Relaxed structures: Pm-3m SrMg(100) on Fm-3m TaN(100)

5 cells of SrMg(100) on 9 of TaN(100), with [02-1] along [011]; the film is strained by −0.4% and −0.4% in the plane and +0.2% along its normal. The learned potential PET-MAD placed the film on the substrate, for up to three pairs of terminations. DFT then relaxed up to 6 Å on each side of the interface, with the rest of the substrate held and the rest of the film rigid, and the same atoms of each slab alone.

The strained slab of Pm-3m SrMg(100) alone (15 Mg and 15 Sr atoms), relaxed in r2SCAN+rVV10:
30
Lattice="9.3095 0 0 0 9.3095 0 0 0 24" pbc="T T F"
Mg 1.565 1.809 6.691
Mg 5.403 3.999 6.712
Mg 8.6 5.748 6.696
Mg 3.643 7.683 6.712
Mg 7.013 9.201 6.724
Sr 2.421 4.774 8.675
Sr 4.337 1.099 8.811
Sr 8.063 2.847 8.767
Sr 0.607 8.439 8.767
Sr 6.147 6.622 8.939
Mg 1.525 1.972 10.926
Mg 7.129 0.122 10.985
Mg 5.227 3.821 10.972
Mg 9.002 5.666 10.952
Mg 3.343 7.546 10.96
Sr 4.314 1.033 13.044
Sr 8.038 2.895 13.044
Sr 2.452 4.757 13.044
Sr 6.176 6.619 13.044
Sr 0.59 8.48 13.044
Mg 7.105 0.098 15.123
Mg 1.519 1.96 15.123
Mg 5.243 3.822 15.123
Mg 8.967 5.683 15.123
Mg 3.381 7.545 15.123
Sr 4.309 1.029 17.206
Sr 8.033 2.891 17.206
Sr 2.447 4.753 17.206
Sr 6.171 6.615 17.206
Sr 0.585 8.477 17.206

The interface (15 Mg, 54 N, 15 Sr and 54 Ta atoms), relaxed in r2SCAN+rVV10:
138
Lattice="9.3095 0 0 0 9.3095 0 0 0 38.4" pbc="T T F"
N 2.826 3.003 6.919
N 5.929 3.003 6.919
N 9.032 3.003 6.919
N 2.826 6.106 6.919
N 5.929 6.106 6.919
N 9.032 6.106 6.919
N 2.826 9.209 6.919
N 5.929 9.209 6.919
N 9.032 9.209 6.919
Ta 1.272 1.448 7.281
Ta 4.376 1.448 7.281
Ta 7.479 1.448 7.281
Ta 1.272 4.551 7.281
Ta 4.376 4.551 7.281
Ta 7.479 4.551 7.281
Ta 1.272 7.654 7.281
Ta 4.376 7.654 7.281
Ta 7.479 7.654 7.281
Ta 2.865 3.025 9.206
Ta 5.969 3.025 9.206
Ta 9.072 3.025 9.206
Ta 2.865 6.128 9.206
Ta 5.969 6.128 9.206
Ta 9.072 6.128 9.206
Ta 2.865 9.231 9.206
Ta 5.969 9.231 9.206
Ta 9.072 9.231 9.206
N 1.314 1.476 9.457
N 4.418 1.476 9.457
N 7.521 1.476 9.457
N 1.314 4.58 9.457
N 4.418 4.58 9.457
N 7.521 4.58 9.457
N 1.314 7.683 9.457
N 4.418 7.683 9.457
N 7.521 7.683 9.457
N 2.802 3.011 11.461
N 5.905 3.011 11.461
N 9.009 3.011 11.461
N 2.802 6.114 11.461
N 5.905 6.114 11.461
N 9.009 6.114 11.461
N 2.802 9.217 11.461
N 5.905 9.217 11.461
N 9.009 9.217 11.461
Ta 1.259 1.462 11.672
Ta 4.362 1.462 11.672
Ta 7.465 1.462 11.672
Ta 1.259 4.565 11.672
Ta 4.362 4.565 11.672
Ta 7.465 4.565 11.672
Ta 1.259 7.668 11.672
Ta 4.362 7.668 11.672
Ta 7.465 7.668 11.672
Ta 3.088 0.179 13.637
Ta 6.181 0.18 13.632
Ta 9.302 0.173 13.631
Ta 3.087 3.27 13.642
Ta 6.189 3.277 13.636
Ta 9.294 3.271 13.638
Ta 3.095 6.37 13.637
Ta 6.188 6.374 13.634
Ta 9.307 6.37 13.629
N 7.735 1.719 13.944
N 1.539 7.921 13.943
N 4.627 7.928 13.944
N 7.742 7.925 13.896
N 1.528 1.716 13.972
N 4.631 1.72 13.978
N 1.532 4.811 13.961
N 4.631 4.818 13.961
N 7.739 4.818 13.951
N 6.126 0.068 15.905
N 9.184 0.11 15.895
N 3.047 3.196 15.948
N 6.123 6.322 15.901
N 9.218 6.334 15.906
N 3.041 0.092 15.978
N 6.144 3.225 15.967
N 9.208 3.203 15.974
N 3.003 6.337 15.953
Ta 7.637 7.855 16.079
Ta 1.464 1.638 16.18
Ta 4.611 1.626 16.195
Ta 7.67 1.659 16.161
Ta 1.452 4.787 16.165
Ta 4.605 4.774 16.162
Ta 7.678 4.774 16.169
Ta 1.45 7.87 16.157
Ta 4.559 7.855 16.166
Ta 0.038 0.09 18.052
Ta 6.193 0.216 18.086
Ta 3.004 3.321 18.057
Ta 3.164 6.242 18.141
Ta 6.161 6.319 18.088
Ta 9.231 6.335 18.08
Ta 3.014 0.235 18.197
Ta 6.075 3.2 18.169
Ta 0.055 3.285 18.164
N 7.709 7.917 18.286
N 7.775 1.704 18.422
N 1.556 7.846 18.422
N 4.625 7.93 18.407
N 7.701 4.761 18.456
N 1.516 4.861 18.544
N 1.502 1.724 18.577
N 4.552 1.725 18.56
N 4.633 4.751 18.57
Sr 8.596 1.304 20.993
Sr 1.469 6.909 20.993
Sr 5.056 8.195 21.019
Sr 3.702 2.571 21.073
Sr 7.262 4.85 21.077
Mg 0.786 3.846 23.142
Mg 2.316 0.177 23.231
Mg 4.17 5.535 23.22
Mg 8.036 7.72 23.239
Mg 6.15 1.924 23.362
Sr 7.114 4.801 25.325
Sr 8.944 1.097 25.425
Sr 1.478 6.643 25.384
Sr 5.182 8.44 25.356
Sr 3.378 2.887 25.45
Mg 2.428 0.12 27.56
Mg 6.152 1.982 27.56
Mg 0.566 3.844 27.56
Mg 4.29 5.706 27.56
Mg 8.013 7.568 27.56
Sr 8.94 1.047 29.657
Sr 3.354 2.909 29.657
Sr 7.078 4.771 29.657
Sr 1.492 6.633 29.657
Sr 5.216 8.495 29.657
Mg 2.422 0.115 31.712
Mg 6.146 1.977 31.712
Mg 0.56 3.839 31.712
Mg 4.284 5.701 31.712
Mg 8.008 7.563 31.712

The strained slab of Pm-3m SrMg(100) alone (15 Mg and 15 Sr atoms), relaxed in r2SCAN+rVV10:
30
Lattice="9.3095 0 0 0 9.3095 0 0 0 24" pbc="T T F"
Sr 8.598 1.079 6.716
Sr 3.014 2.935 6.722
Sr 6.734 4.802 6.725
Sr 1.149 6.659 6.715
Sr 4.874 8.522 6.723
Mg 2.076 0.141 8.792
Mg 5.808 2.006 8.794
Mg 0.221 3.869 8.794
Mg 3.937 5.73 8.795
Mg 7.672 7.598 8.793
Sr 8.598 1.078 10.937
Sr 3.014 2.935 10.934
Sr 6.735 4.802 10.933
Sr 1.15 6.662 10.937
Sr 4.875 8.523 10.934
Mg 2.082 0.145 13.041
Mg 5.805 2.007 13.041
Mg 0.22 3.869 13.041
Mg 3.943 5.731 13.041
Mg 7.667 7.592 13.041
Sr 8.593 1.072 15.137
Sr 3.008 2.933 15.137
Sr 6.732 4.795 15.137
Sr 1.146 6.657 15.137
Sr 4.87 8.519 15.137
Mg 2.076 0.14 17.194
Mg 5.8 2.002 17.194
Mg 0.214 3.864 17.194
Mg 3.938 5.726 17.194
Mg 7.662 7.587 17.194
